Relaxed point defects in Sc2GeSe4 (Fd-3m)

Each is one defect in a periodic cell, named by the atoms that it adds and removes. Nearby atoms may have rearranged, and its site needn't be the most stable one. Unless it was free, the lattice is the bulk crystal's, which may come from another functional.

Y in place of one Sc atom (Ge16Sc31Se64Y), relaxed in r2SCAN+rVV10:
112
Lattice="-11.2532 0 11.2532 0 11.2532 11.2532 -11.2532 11.2532 0" pbc="T T T"
Se -5.517 5.736 2.706
Se -11.113 11.392 2.827
Se -2.682 2.936 2.932
Se -8.319 8.573 2.933
Ge -7.032 4.219 4.221
Ge -12.669 9.833 4.241
Se -2.703 5.522 5.519
Se -5.738 8.554 5.515
Se -8.319 11.151 5.543
Se -11.362 14.192 5.538
Sc -5.624 0.002 5.627
Sc -2.809 2.82 5.628
Sc -11.251 5.628 5.628
Sc 0.002 5.628 5.628
Sc -8.433 8.446 5.628
Sc -5.625 11.254 5.627
Se -5.512 2.704 5.74
Se -8.546 5.736 5.737
Se -11.136 8.331 5.744
Se -14.171 11.365 5.741
Ge -4.23 7.028 7.019
Ge -9.844 12.667 7.041
Se -11.138 5.74 8.336
Se -8.548 8.334 8.332
Se -16.764 11.364 8.335
Se -5.539 11.357 8.322
Se -14.171 13.957 8.333
Se -11.143 16.965 8.322
Sc -5.622 2.821 8.444
Sc -8.431 5.631 8.444
Sc -11.249 8.446 8.445
Sc -0.012 8.409 8.407
Sc -2.843 11.238 8.406
Sc -14.06 11.257 8.444
Se -5.729 5.524 8.547
Se -2.719 8.531 8.53
Se -8.317 2.937 8.572
Se -13.951 8.555 8.552
Se -11.358 11.15 8.551
Se -8.327 14.177 8.551
Ge -12.671 4.24 9.835
Ge -18.263 9.833 9.837
Ge -7.037 9.844 9.849
Ge -12.657 15.466 9.848
Se -8.316 5.547 11.146
Se -11.361 8.558 11.144
Se -13.951 11.149 11.145
Se -2.823 11.121 11.114
Se -16.964 14.193 11.145
Se -5.741 14.179 11.14
Se -8.33 16.769 11.141
Se -11.388 19.684 11.114
Sc -2.841 8.411 11.237
Y -11.248 0.004 11.252
Sc -16.877 5.628 11.254
Sc -5.622 5.63 11.253
Sc -14.06 8.446 11.255
Sc -11.251 11.255 11.253
Sc -19.655 14.104 11.273
Sc -8.442 14.064 11.252
Se -11.108 2.831 11.394
Se -14.171 5.742 11.367
Se -16.76 8.332 11.368
Se -5.532 8.32 11.363
Se -19.674 11.393 11.394
Se -8.55 11.361 11.362
Se -11.14 13.952 11.364
Se -14.181 16.968 11.362
Ge -9.844 7.045 12.66
Ge -15.462 12.665 12.66
Ge -4.236 12.679 12.671
Ge -9.829 18.272 12.673
Se -14.181 19.577 13.939
Se -14.174 8.334 13.957
Se -11.144 11.36 13.955
Se -19.78 13.981 13.98
Se -8.55 13.955 13.956
Se -16.769 16.988 13.96
Sc -14.062 5.631 14.073
Sc -16.878 8.446 14.072
Sc -5.625 8.438 14.064
Sc -19.658 11.274 14.101
Sc -8.442 11.254 14.063
Sc -22.488 14.103 14.1
Sc -11.252 14.064 14.063
Sc -14.068 16.881 14.065
Se -11.359 5.546 14.187
Se -8.329 8.553 14.174
Se -5.737 11.148 14.173
Se -16.963 11.152 14.186
Se -13.953 14.177 14.175
Se -11.361 16.77 14.173
Ge -12.657 9.844 15.467
Ge -18.269 15.485 15.489
Se -8.331 11.145 16.766
Se -11.365 14.178 16.764
Se -13.955 16.774 16.772
Se -16.99 19.807 16.768
Sc -14.069 14.064 16.88
Sc -19.693 19.69 16.879
Se -11.14 8.318 16.969
Se -14.184 11.358 16.964
Se -16.765 13.955 16.993
Se -19.8 16.988 16.988
Ge -9.829 12.68 18.267
Ge -15.47 18.292 18.286
Se -14.182 13.937 19.574
Se -19.818 19.575 19.576
Se -11.387 11.121 19.677
Sc -16.877 14.063 19.689
Sc -19.693 16.88 19.688
Se -16.985 16.773 19.802
